Relaxed structures from a DFT study of SiMe3(NHSiMe3) adsorbed on bare C54-TiSi2(001)

They can include metastable forms and reference structures, such as a clean host or a free molecule. Learned potentials proposed many of the starting structures, and made any amorphous part.

A slab (6 C, 19 H, 1 N, 66 Si and 32 Ti atoms), relaxed in r2SCAN+rVV10 with the first 48 atoms held:
124
Lattice="12.5473 0 0 -1.763 12.492 0 0 0 30" pbc="T T F"
Si 4.962 0.254 5
Ti 2.242 0.781 5
Si 12.07 1.307 5
Si 9.447 1.816 5
Ti 6.727 2.342 5
Si 4.008 2.869 5
Si 1.384 3.377 5
Ti 11.212 3.904 5
Si 8.493 4.43 5
Si 5.869 4.939 5
Ti 3.15 5.465 5
Si 0.43 5.992 5
Si 10.354 6.5 5
Ti 7.635 7.027 5
Si 4.915 7.553 5
Si 2.292 8.062 5
Ti -0.428 8.588 5
Si 9.4 9.115 5
Si 6.776 9.623 5
Ti 4.057 10.15 5
Si 1.337 10.676 5
Si -1.286 11.184 5
Ti 8.542 11.711 5
Si 5.822 12.238 5
Ti 0 0 7.127
Si 9.828 0.527 7.127
Si 7.204 1.035 7.127
Ti 4.485 1.562 7.127
Si 1.765 2.088 7.127
Si 11.689 2.596 7.127
Ti 8.97 3.123 7.127
Si 6.25 3.65 7.127
Si 3.627 4.158 7.127
Ti 0.907 4.684 7.127
Si 10.735 5.211 7.127
Si 8.112 5.719 7.127
Ti 5.392 6.246 7.127
Si 2.673 6.773 7.127
Si 0.049 7.281 7.127
Ti 9.877 7.808 7.127
Si 7.157 8.334 7.127
Si 4.534 8.842 7.127
Ti 1.815 9.369 7.127
Si -0.905 9.896 7.127
Si 9.019 10.404 7.127
Ti 6.299 10.931 7.127
Si 3.58 11.457 7.127
Si 0.956 11.965 7.127
Ti 6.278 0.003 9.243
Ti 2.692 3.121 9.243
Si 4.493 5.164 9.244
Ti -0.883 6.248 9.246
Ti 8.089 9.367 9.246
Si 2.712 10.452 9.244
Si 3.54 0.581 9.29
Si 0.909 1.07 9.263
Ti 10.758 1.562 9.348
Si 8.06 2.054 9.262
Si 5.429 2.543 9.29
Si -0.041 3.702 9.291
Si 9.879 4.191 9.261
Ti 7.182 4.685 9.342
Si 1.843 5.678 9.317
Si 8.926 6.827 9.289
Si 6.296 7.324 9.28
Ti 3.603 7.808 9.34
Si 0.909 8.292 9.28
Si 10.827 8.788 9.289
Si 5.363 9.937 9.318
Ti 0.024 10.93 9.342
Si 9.874 11.426 9.261
Si 7.247 11.913 9.291
Si 4.106 6.255 11.335
Si 3.101 9.362 11.335
Si 11.299 0.046 11.396
Ti 8.6 0.732 11.389
Ti 0.369 2.392 11.389
Si 10.218 3.078 11.397
Si 7.705 3.168 11.396
Ti 5.023 3.854 11.393
Ti 9.318 5.504 11.389
Si 6.638 6.176 11.394
Si 0.569 9.439 11.394
Ti 10.435 10.112 11.389
Ti 2.183 11.762 11.393
Si -0.498 12.447 11.396
Si 5.853 1.198 11.46
Si 3.116 1.926 11.46
Si 2.288 4.279 11.468
Si -0.492 5.053 11.457
Ti 1.426 6.978 11.463
Si 11.206 7.431 11.457
Si 8.547 8.185 11.458
Ti 5.779 8.636 11.465
Si 7.698 10.562 11.458
Si 4.917 11.337 11.469
H 2.441 7.569 13.494
H 4.752 8.049 13.492
H 1.349 6.121 13.698
H 5.856 9.485 13.704
C 1.784 7.01 14.182
C 5.412 8.597 14.185
H 4.774 5.619 14.318
H 2.426 10.009 14.329
H 3.58 4.335 14.536
H 0.975 7.673 14.492
H 6.215 7.925 14.493
H 3.635 11.281 14.536
C 4.074 5.176 15.033
C 3.135 10.447 15.038
Si 2.828 6.429 15.641
Si 4.372 9.184 15.644
H 4.66 4.784 15.869
H 2.559 10.848 15.876
N 3.596 7.808 16.355
H 1.223 4.76 16.504
H 5.994 10.838 16.505
C 1.716 5.644 16.915
C 5.491 9.96 16.917
H 0.94 6.335 17.25
H 6.259 9.261 17.256
H 3.581 7.813 17.366
H 2.284 5.323 17.792
H 4.925 10.291 17.793

A slab (6 C, 19 H, 1 N, 66 Si and 32 Ti atoms), relaxed in r2SCAN+rVV10 with the first 48 atoms held:
124
Lattice="12.5473 0 0 -1.763 12.492 0 0 0 30" pbc="T T F"
Si 4.962 0.254 5
Ti 2.242 0.781 5
Si 12.07 1.307 5
Si 9.447 1.816 5
Ti 6.727 2.342 5
Si 4.008 2.869 5
Si 1.384 3.377 5
Ti 11.212 3.904 5
Si 8.493 4.43 5
Si 5.869 4.939 5
Ti 3.15 5.465 5
Si 0.43 5.992 5
Si 10.354 6.5 5
Ti 7.635 7.027 5
Si 4.915 7.553 5
Si 2.292 8.062 5
Ti -0.428 8.588 5
Si 9.4 9.115 5
Si 6.776 9.623 5
Ti 4.057 10.15 5
Si 1.337 10.676 5
Si -1.286 11.184 5
Ti 8.542 11.711 5
Si 5.822 12.238 5
Ti 0 0 7.127
Si 9.828 0.527 7.127
Si 7.204 1.035 7.127
Ti 4.485 1.562 7.127
Si 1.765 2.088 7.127
Si 11.689 2.596 7.127
Ti 8.97 3.123 7.127
Si 6.25 3.65 7.127
Si 3.627 4.158 7.127
Ti 0.907 4.684 7.127
Si 10.735 5.211 7.127
Si 8.112 5.719 7.127
Ti 5.392 6.246 7.127
Si 2.673 6.773 7.127
Si 0.049 7.281 7.127
Ti 9.877 7.808 7.127
Si 7.157 8.334 7.127
Si 4.534 8.842 7.127
Ti 1.815 9.369 7.127
Si -0.905 9.896 7.127
Si 9.019 10.404 7.127
Ti 6.299 10.931 7.127
Si 3.58 11.457 7.127
Si 0.956 11.965 7.127
Ti 6.274 0 9.249
Ti 2.699 3.123 9.244
Ti -0.882 6.246 9.25
Ti 8.085 9.369 9.244
Si 3.541 0.58 9.294
Si 0.89 1.095 9.255
Ti 10.752 1.566 9.335
Si 8.06 2.054 9.267
Si 5.433 2.544 9.288
Si -0.032 3.693 9.315
Si 9.879 4.197 9.256
Si 4.482 5.178 9.259
Si 1.852 5.665 9.291
Si 8.932 6.827 9.291
Si 6.302 7.314 9.259
Si 0.905 8.295 9.256
Si 10.816 8.799 9.315
Si 5.352 9.948 9.288
Si 2.724 10.438 9.267
Ti 0.032 10.926 9.335
Si 9.894 11.397 9.255
Si 7.243 11.913 9.294
Ti 7.18 4.684 9.35
Ti 3.604 7.809 9.35
Si 11.271 0.042 11.322
Si -0.488 12.45 11.321
Ti 8.6 0.731 11.399
Si 10.228 3.089 11.37
Si 7.712 3.165 11.407
Ti 5.039 3.865 11.385
Ti 9.34 5.515 11.39
Si 6.648 6.205 11.395
Si 4.136 6.287 11.395
Ti 1.444 6.977 11.39
Ti 5.745 8.627 11.385
Si 3.072 9.327 11.407
Si 0.555 9.403 11.37
Ti 2.184 11.761 11.399
Si 5.856 1.182 11.471
Si 3.152 1.949 11.459
Ti 0.382 2.376 11.461
Si 2.283 4.317 11.456
Si -0.463 5.068 11.472
Si 11.247 7.424 11.472
Si 8.501 8.175 11.456
Ti 10.401 10.116 11.46
Si 7.632 10.543 11.459
Si 4.928 11.31 11.471
H 0.447 1.342 13.503
H 10.337 11.148 13.501
H 12.122 2.927 13.731
H -1.345 9.559 13.729
H 10.15 0.013 14.102
H 0.634 12.468 14.1
C 0.169 2.139 14.218
C 10.611 10.35 14.215
H 9.547 1.664 14.342
H 1.235 10.815 14.34
H 1.089 2.579 14.603
H 9.688 9.913 14.6
C 10.034 0.815 14.838
C 0.75 11.665 14.836
H 9.361 0.449 15.618
Si 11.678 1.336 15.568
Si -0.895 11.147 15.566
H 1.423 12.03 15.616
N -1.763 12.488 16.242
H 10.827 3.435 16.556
H -0.049 9.044 16.551
C 11.381 2.572 16.932
C -0.602 9.908 16.928
H 11.005 9.545 17.348
H -1.76 12.489 17.253
H -0.226 2.936 17.353
H 10.793 2.135 17.743
H -0.013 10.342 17.74

A slab (6 C, 19 H, 1 N, 66 Si and 32 Ti atoms), relaxed in r2SCAN+rVV10 with the first 48 atoms held:
124
Lattice="12.5473 0 0 -1.763 12.492 0 0 0 30" pbc="T T F"
Si 4.962 0.254 5
Ti 2.242 0.781 5
Si 12.07 1.307 5
Si 9.447 1.816 5
Ti 6.727 2.342 5
Si 4.008 2.869 5
Si 1.384 3.377 5
Ti 11.212 3.904 5
Si 8.493 4.43 5
Si 5.869 4.939 5
Ti 3.15 5.465 5
Si 0.43 5.992 5
Si 10.354 6.5 5
Ti 7.635 7.027 5
Si 4.915 7.553 5
Si 2.292 8.062 5
Ti -0.428 8.588 5
Si 9.4 9.115 5
Si 6.776 9.623 5
Ti 4.057 10.15 5
Si 1.337 10.676 5
Si -1.286 11.184 5
Ti 8.542 11.711 5
Si 5.822 12.238 5
Ti 0 0 7.127
Si 9.828 0.527 7.127
Si 7.204 1.035 7.127
Ti 4.485 1.562 7.127
Si 1.765 2.088 7.127
Si 11.689 2.596 7.127
Ti 8.97 3.123 7.127
Si 6.25 3.65 7.127
Si 3.627 4.158 7.127
Ti 0.907 4.684 7.127
Si 10.735 5.211 7.127
Si 8.112 5.719 7.127
Ti 5.392 6.246 7.127
Si 2.673 6.773 7.127
Si 0.049 7.281 7.127
Ti 9.877 7.808 7.127
Si 7.157 8.334 7.127
Si 4.534 8.842 7.127
Ti 1.815 9.369 7.127
Si -0.905 9.896 7.127
Si 9.019 10.404 7.127
Ti 6.299 10.931 7.127
Si 3.58 11.457 7.127
Si 0.956 11.965 7.127
Ti 6.274 0.001 9.247
Si 0.899 1.087 9.245
Ti 2.695 3.128 9.249
Ti 11.659 6.247 9.241
Si 0.926 8.263 9.248
Ti 8.085 9.371 9.249
Si 3.543 0.577 9.311
Ti 10.754 1.562 9.344
Si 8.058 2.053 9.261
Si 5.428 2.545 9.292
Si -0.041 3.706 9.289
Si 9.877 4.189 9.259
Si 4.476 5.179 9.261
Si 1.845 5.68 9.315
Si 8.928 6.827 9.288
Si 6.3 7.317 9.264
Ti 3.609 7.806 9.335
Si 10.819 8.796 9.304
Si 5.354 9.951 9.293
Si 2.709 10.451 9.262
Ti 0.022 10.936 9.337
Si 9.873 11.423 9.274
Si 7.247 11.914 9.291
Ti 7.179 4.686 9.353
Si 0.563 9.401 11.3
Si -0.506 12.483 11.339
Si 11.281 0.06 11.403
Ti 8.604 0.735 11.39
Ti 0.366 2.399 11.389
Si 10.222 3.075 11.395
Si 7.71 3.16 11.397
Ti 5.021 3.86 11.389
Si -0.478 5.042 11.446
Ti 9.316 5.5 11.383
Si 6.643 6.21 11.404
Si 4.128 6.294 11.383
Si 11.191 7.421 11.447
Ti 5.771 8.642 11.393
Si 3.11 9.325 11.352
Ti 10.43 10.111 11.431
Ti 2.179 11.746 11.443
Si 5.846 1.188 11.463
Si 3.112 1.95 11.471
Si 2.276 4.303 11.473
Ti 1.423 6.988 11.468
Si 8.522 8.19 11.47
Si 7.685 10.554 11.473
Si 4.935 11.32 11.474
H 1.182 7.966 13.483
H 1.977 10.706 13.523
H -0.995 9.43 13.732
H 1.213 12.348 13.7
H 2.235 6.518 13.825
H -1.564 11.142 13.815
C 1.463 7.191 14.223
C 1.643 11.486 14.23
H 3.765 9.496 14.367
C -1.205 10.279 14.397
H 0.571 6.612 14.465
H 2.519 11.826 14.786
H 4.489 8.008 14.966
H 10.536 9.975 15.069
C 3.811 8.826 15.23
Si 0.338 10.754 15.368
Si 2.141 8.139 15.704
H 1.148 0.403 16.143
H 4.258 9.381 16.058
N 1.03 9.387 16.177
C -0.157 12.032 16.633
H 2.981 6.148 16.903
H 0.615 9.212 17.084
C 2.312 6.975 17.15
H 0.706 12.384 17.201
H -0.888 11.633 17.34
H 1.348 6.545 17.434
H 2.727 7.485 18.023

A slab (6 C, 19 H, 1 N, 66 Si and 32 Ti atoms), relaxed in r2SCAN+rVV10 with the first 48 atoms held:
124
Lattice="12.5473 0 0 -1.763 12.492 0 0 0 30" pbc="T T F"
Si 4.962 0.254 5
Ti 2.242 0.781 5
Si 12.07 1.307 5
Si 9.447 1.816 5
Ti 6.727 2.342 5
Si 4.008 2.869 5
Si 1.384 3.377 5
Ti 11.212 3.904 5
Si 8.493 4.43 5
Si 5.869 4.939 5
Ti 3.15 5.465 5
Si 0.43 5.992 5
Si 10.354 6.5 5
Ti 7.635 7.027 5
Si 4.915 7.553 5
Si 2.292 8.062 5
Ti -0.428 8.588 5
Si 9.4 9.115 5
Si 6.776 9.623 5
Ti 4.057 10.15 5
Si 1.337 10.676 5
Si -1.286 11.184 5
Ti 8.542 11.711 5
Si 5.822 12.238 5
Ti 0 0 7.127
Si 9.828 0.527 7.127
Si 7.204 1.035 7.127
Ti 4.485 1.562 7.127
Si 1.765 2.088 7.127
Si 11.689 2.596 7.127
Ti 8.97 3.123 7.127
Si 6.25 3.65 7.127
Si 3.627 4.158 7.127
Ti 0.907 4.684 7.127
Si 10.735 5.211 7.127
Si 8.112 5.719 7.127
Ti 5.392 6.246 7.127
Si 2.673 6.773 7.127
Si 0.049 7.281 7.127
Ti 9.877 7.808 7.127
Si 7.157 8.334 7.127
Si 4.534 8.842 7.127
Ti 1.815 9.369 7.127
Si -0.905 9.896 7.127
Si 9.019 10.404 7.127
Ti 6.299 10.931 7.127
Si 3.58 11.457 7.127
Si 0.956 11.965 7.127
Si 3.691 0.461 9.238
Si 0.783 1.125 9.239
Ti 10.738 1.566 9.248
Si 1.85 5.716 9.236
Ti 3.631 7.795 9.23
Si 0.88 8.342 9.248
Si 7.228 11.97 9.242
Si 8.017 2.12 9.258
Si 5.384 2.638 9.308
Ti 2.698 3.112 9.329
Si -0.036 3.686 9.285
Si 9.909 4.111 9.276
Ti 7.176 4.681 9.261
Si 4.466 5.23 9.309
Ti -0.882 6.249 9.252
Si 8.971 6.717 9.264
Si 6.361 7.244 9.278
Si 10.83 8.823 9.313
Ti 8.123 9.346 9.343
Si 5.405 9.86 9.261
Si 2.765 10.329 9.296
Ti 4.521 12.48 9.332
Ti 0.022 10.957 9.389
Si 9.857 11.511 9.354
Si 2.261 0.897 11.058
Ti 8.377 0.766 11.349
Si 2.212 4.575 11.31
Si 5.55 1.436 11.373
Si 10.143 2.712 11.43
Si 7.639 3.316 11.371
Si -0.361 5.024 11.398
Ti 9.487 5.36 11.399
Si 6.755 5.991 11.417
Si 4.089 6.607 11.419
Ti 1.411 7.017 11.37
Si 8.67 7.807 11.406
Ti 5.956 8.564 11.39
Si 0.749 9.448 11.41
Ti 10.234 10.113 11.419
Si 7.588 10.882 11.365
Si 5.063 10.989 11.382
Ti 2.379 11.638 11.426
Si 11.129 0.34 11.49
Ti 0.293 2.458 11.505
Ti 5.011 4.018 11.499
Si 11.243 7.528 11.45
Si 3.273 8.998 11.457
Si -0.199 11.405 12.188
H 4.103 3.042 13.245
H 1.388 3.072 13.472
H 0.611 1.42 13.559
H 5.533 4.065 13.788
C 0.691 2.418 14.02
C 4.513 3.715 14.02
H -0.298 2.882 14.083
H 3.854 4.576 14.15
H 5.816 0.728 14.484
H 6.915 1.913 15.182
H 3.205 0.726 15.318
C 5.972 1.384 15.346
Si 4.566 2.588 15.541
N 3.09 1.684 15.633
Si 1.433 2.164 15.741
H -1.215 12.373 16.023
H 1.827 4.595 16.104
H 6.086 0.76 16.236
C 0.446 0.822 16.57
H 11.929 1.07 16.595
C 1.305 3.794 16.634
H 0.256 4.09 16.708
C 4.827 3.667 17.038
H 5.797 4.165 16.971
H 4.067 4.443 17.133
H 0.781 0.654 17.595
H 1.71 3.737 17.646
H 4.818 3.072 17.955

A slab (64 Si and 32 Ti atoms), relaxed in r2SCAN+rVV10 with the first 48 atoms held:
96
Lattice="12.5473 0 0 -1.763 12.492 0 0 0 23" pbc="T T F"
Si 4.962 0.254 5
Ti 2.242 0.781 5
Si 12.07 1.307 5
Si 9.447 1.816 5
Ti 6.727 2.342 5
Si 4.008 2.869 5
Si 1.384 3.377 5
Ti 11.212 3.904 5
Si 8.493 4.43 5
Si 5.869 4.939 5
Ti 3.15 5.465 5
Si 0.43 5.992 5
Si 10.354 6.5 5
Ti 7.635 7.027 5
Si 4.915 7.553 5
Si 2.292 8.062 5
Ti -0.428 8.588 5
Si 9.4 9.115 5
Si 6.776 9.623 5
Ti 4.057 10.15 5
Si 1.337 10.676 5
Si -1.286 11.184 5
Ti 8.542 11.711 5
Si 5.822 12.238 5
Ti 0 0 7.127
Si 9.828 0.527 7.127
Si 7.204 1.035 7.127
Ti 4.485 1.562 7.127
Si 1.765 2.088 7.127
Si 11.689 2.596 7.127
Ti 8.97 3.123 7.127
Si 6.25 3.65 7.127
Si 3.627 4.158 7.127
Ti 0.907 4.684 7.127
Si 10.735 5.211 7.127
Si 8.112 5.719 7.127
Ti 5.392 6.246 7.127
Si 2.673 6.773 7.127
Si 0.049 7.281 7.127
Ti 9.877 7.808 7.127
Si 7.157 8.334 7.127
Si 4.534 8.842 7.127
Ti 1.815 9.369 7.127
Si -0.905 9.896 7.127
Si 9.019 10.404 7.127
Ti 6.299 10.931 7.127
Si 3.58 11.457 7.127
Si 0.956 11.965 7.127
Si 3.687 0.429 9.216
Si 0.817 1.083 9.233
Ti 10.739 1.573 9.248
Si -0.007 3.644 9.246
Ti 7.17 4.685 9.245
Ti 3.63 7.787 9.232
Si 0.89 8.351 9.249
Si 7.197 11.999 9.248
Si 8.001 2.153 9.281
Si 5.41 2.625 9.289
Ti 2.718 3.095 9.341
Si 9.901 4.107 9.27
Si 4.467 5.231 9.299
Si 1.853 5.693 9.255
Ti -0.876 6.252 9.325
Si 8.982 6.729 9.255
Si 6.357 7.23 9.292
Si 10.796 8.874 9.275
Ti 8.098 9.363 9.343
Si 5.4 9.859 9.263
Si 2.775 10.312 9.291
Si 9.842 11.526 9.339
Ti 0.027 10.958 9.38
Ti 4.505 12.488 9.362
Si 2.386 0.979 11.111
Ti 8.31 0.807 11.346
Si 5.224 1.442 11.378
Ti 0.298 2.343 11.392
Si 10.114 2.72 11.436
Ti 5.031 4.024 11.44
Si 2.248 4.559 11.374
Si -0.266 4.816 11.356
Ti 9.572 5.403 11.366
Si 4.046 6.605 11.442
Ti 1.342 6.998 11.351
Si 11.146 7.729 11.402
Si 8.613 7.802 11.394
Ti 5.943 8.539 11.389
Si 0.633 9.444 11.415
Ti 10.21 10.17 11.402
Si 7.574 10.929 11.38
Si 5.071 10.969 11.386
Ti 2.33 11.567 11.426
Si 11.014 0.398 11.54
Si 7.669 3.482 11.456
Si 6.867 5.892 11.474
Si 3.228 8.961 11.459
Si -0.252 11.496 12.109

A slab (6 C, 19 H, 1 N, 66 Si and 32 Ti atoms), relaxed in rev-vdW-DF2 with the first 48 atoms held:
124
Lattice="12.6175 0 0 -1.7729 12.5619 0 0 0 30.168" pbc="T T F"
Si 4.99 0.255 5.028
Ti 2.255 0.785 5.028
Si 12.138 1.314 5.028
Si 9.5 1.826 5.028
Ti 6.765 2.355 5.028
Si 4.03 2.885 5.028
Si 1.392 3.396 5.028
Ti 11.275 3.926 5.028
Si 8.541 4.455 5.028
Si 5.902 4.967 5.028
Ti 3.168 5.496 5.028
Si 0.432 6.026 5.028
Si 10.412 6.536 5.028
Ti 7.678 7.066 5.028
Si 4.942 7.595 5.028
Si 2.305 8.107 5.028
Ti -0.43 8.636 5.028
Si 9.453 9.166 5.028
Si 6.814 9.677 5.028
Ti 4.08 10.207 5.028
Si 1.344 10.736 5.028
Si -1.293 11.247 5.028
Ti 8.59 11.777 5.028
Si 5.855 12.306 5.028
Ti 0 0 7.167
Si 9.883 0.53 7.167
Si 7.244 1.041 7.167
Ti 4.51 1.571 7.167
Si 1.775 2.1 7.167
Si 11.755 2.611 7.167
Ti 9.02 3.141 7.167
Si 6.285 3.67 7.167
Si 3.647 4.181 7.167
Ti 0.912 4.71 7.167
Si 10.795 5.24 7.167
Si 8.157 5.751 7.167
Ti 5.422 6.281 7.167
Si 2.688 6.811 7.167
Si 0.049 7.322 7.167
Ti 9.932 7.852 7.167
Si 7.197 8.381 7.167
Si 4.559 8.892 7.167
Ti 1.825 9.421 7.167
Si -0.91 9.951 7.167
Si 9.069 10.462 7.167
Ti 6.334 10.992 7.167
Si 3.6 11.521 7.167
Si 0.961 12.032 7.167
Si 3.713 0.457 9.286
Si 0.789 1.102 9.304
Ti 10.797 1.57 9.32
Si 8.068 2.127 9.3
Si -0.027 3.71 9.333
Si 9.951 4.157 9.317
Ti 7.212 4.712 9.327
Si 1.851 5.739 9.292
Ti 11.728 6.286 9.301
Si 9.019 6.779 9.316
Si 6.377 7.3 9.327
Ti 3.646 7.84 9.286
Si 0.891 8.385 9.299
Si 5.432 9.931 9.315
Si 2.779 10.387 9.342
Si 7.27 12.026 9.293
Si 5.408 2.636 9.363
Ti 2.718 3.124 9.376
Si 4.499 5.263 9.355
Si 10.887 8.873 9.355
Ti 8.161 9.405 9.379
Ti 0.03 11.008 9.432
Si 9.934 11.545 9.38
Ti 4.552 12.555 9.373
Si 2.315 0.949 11.144
Ti 8.492 0.783 11.392
Si 5.577 1.409 11.445
Si 10.205 2.85 11.437
Si 7.67 3.291 11.434
Si 2.226 4.572 11.382
Ti 9.502 5.428 11.45
Ti 1.405 7.038 11.423
Ti 5.954 8.632 11.447
Si 7.655 10.925 11.435
Si 5.101 11.109 11.445
Si 11.335 0.244 11.501
Ti 0.294 2.463 11.547
Ti 5.04 4.03 11.535
Si -0.395 5.038 11.459
Si 6.759 6.066 11.475
Si 4.094 6.627 11.487
Si 11.29 7.562 11.508
Si 8.672 7.903 11.463
Si 3.267 9.059 11.519
Si 0.72 9.487 11.481
Ti 10.31 10.155 11.476
Ti 2.371 11.688 11.473
Si -0.218 11.48 12.23
H 4.076 3.074 13.276
H 0.525 1.432 13.578
H 1.265 3.126 13.56
H 5.551 4.036 13.857
C 0.596 2.416 14.092
C 4.517 3.697 14.087
H 12.208 2.853 14.201
H 3.879 4.576 14.264
H 5.793 0.656 14.436
H 3.153 0.658 15.231
H 6.905 1.794 15.221
C 5.942 1.271 15.338
N 3.051 1.603 15.612
Si 4.547 2.498 15.565
Si 1.387 2.076 15.786
H -1.246 12.319 15.973
H 6.021 0.6 16.207
H 1.776 4.502 16.264
C 0.418 0.679 16.567
H 11.962 0.917 16.614
C 1.268 3.666 16.77
H 0.21 3.95 16.882
C 4.813 3.514 17.117
H 5.8 4.003 17.073
H 4.059 4.304 17.24
H 0.769 0.469 17.588
H 1.699 3.561 17.776
H 4.791 2.877 18.014

A slab (6 C, 19 H, 1 N, 66 Si and 32 Ti atoms), relaxed in vdW-DF2 with the first 48 atoms held:
124
Lattice="12.8861 0 0 -1.8106 12.8293 0 0 0 30.81" pbc="T T F"
Si 5.096 0.261 5.135
Ti 2.303 0.802 5.135
Si 12.396 1.342 5.135
Si 9.702 1.865 5.135
Ti 6.909 2.405 5.135
Si 4.116 2.946 5.135
Si 1.421 3.468 5.135
Ti 11.515 4.009 5.135
Si 8.722 4.55 5.135
Si 6.028 5.072 5.135
Ti 3.235 5.613 5.135
Si 0.442 6.154 5.135
Si 10.634 6.676 5.135
Ti 7.841 7.217 5.135
Si 5.048 7.757 5.135
Si 2.354 8.28 5.135
Ti -0.44 8.82 5.135
Si 9.654 9.361 5.135
Si 6.959 9.883 5.135
Ti 4.166 10.424 5.135
Si 1.373 10.964 5.135
Si -1.321 11.486 5.135
Ti 8.773 12.027 5.135
Si 5.979 12.568 5.135
Ti 0 0 7.319
Si 10.093 0.541 7.319
Si 7.399 1.063 7.319
Ti 4.606 1.604 7.319
Si 1.813 2.144 7.319
Si 12.005 2.666 7.319
Ti 9.212 3.207 7.319
Si 6.419 3.749 7.319
Si 3.725 4.27 7.319
Ti 0.931 4.811 7.319
Si 11.025 5.352 7.319
Si 8.331 5.873 7.319
Ti 5.538 6.415 7.319
Si 2.745 6.956 7.319
Si 0.05 7.478 7.319
Ti 10.144 8.019 7.319
Si 7.35 8.559 7.319
Si 4.656 9.081 7.319
Ti 1.864 9.622 7.319
Si -0.929 10.163 7.319
Si 9.262 10.685 7.319
Ti 6.469 11.226 7.319
Si 3.677 11.766 7.319
Si 0.982 12.288 7.319
Si 10.173 4.222 9.401
Ti 6.445 0.001 9.543
Si 3.755 0.531 9.488
Si 0.79 1.131 9.477
Ti 11.014 1.606 9.531
Si 8.246 2.186 9.487
Si 5.516 2.666 9.539
Ti 2.765 3.184 9.501
Si -0.051 3.844 9.512
Si 4.569 5.316 9.467
Si 1.945 5.831 9.528
Ti 11.962 6.479 9.549
Si 9.295 6.851 9.467
Si 6.475 7.478 9.457
Si 5.539 10.201 9.481
Si 2.808 10.633 9.487
Si 7.451 12.224 9.482
Ti 7.402 4.828 9.586
Ti 3.761 7.968 9.591
Si 0.895 8.598 9.578
Si 11.169 9.092 9.559
Ti 8.347 9.528 9.638
Ti 0.029 11.252 9.629
Si 10.129 11.846 9.553
Si 2.266 0.963 11.356
Ti 8.558 0.717 11.55
Ti 0.182 2.535 11.63
Ti 4.819 3.946 11.648
Si 2.165 4.549 11.642
Ti 10.003 5.351 11.582
Si 5.662 6.286 11.568
Si 8.107 7.246 11.593
Ti 6.013 8.86 11.6
Ti 2.434 12.026 11.624
Si 5.809 1.523 11.701
Si 7.92 3.274 11.664
Si -0.183 5.201 11.749
Ti 1.606 7.18 11.661
Si 10.59 7.948 11.698
Si 3.347 9.582 11.692
Ti 10.633 10.56 11.674
Si 7.795 11.111 11.667
Si 5.234 11.332 11.663
Si 11.307 0.241 11.909
Si 0.747 9.646 11.854
Si 10.406 2.431 12.132
Si -0.064 11.705 12.556
Si 3.971 7.569 12.753
H 4.272 3.195 13.775
H 0.918 2.032 13.895
H 5.597 4.181 14.504
H 1.238 3.641 14.6
C 4.612 3.734 14.675
H 6.004 0.696 14.826
C 0.749 2.678 14.774
H -0.325 2.849 14.888
H 3.898 4.537 14.879
H 3.343 0.55 15.558
H 7.061 1.826 15.672
H -1.057 12.312 15.652
C 6.127 1.261 15.755
N 3.201 1.441 16.032
Si 4.661 2.413 16.06
Si 1.496 1.782 16.282
C 0.593 0.141 16.512
H 12.401 0.299 16.608
H 6.24 0.544 16.574
H -0.871 12.447 17.407
H 1.697 3.904 17.616
C 4.859 3.321 17.704
H 5.806 3.871 17.718
C 1.264 2.913 17.779
H 4.059 4.045 17.877
H 0.196 3.054 17.974
H 4.865 2.621 18.543
H 1.718 2.491 18.679
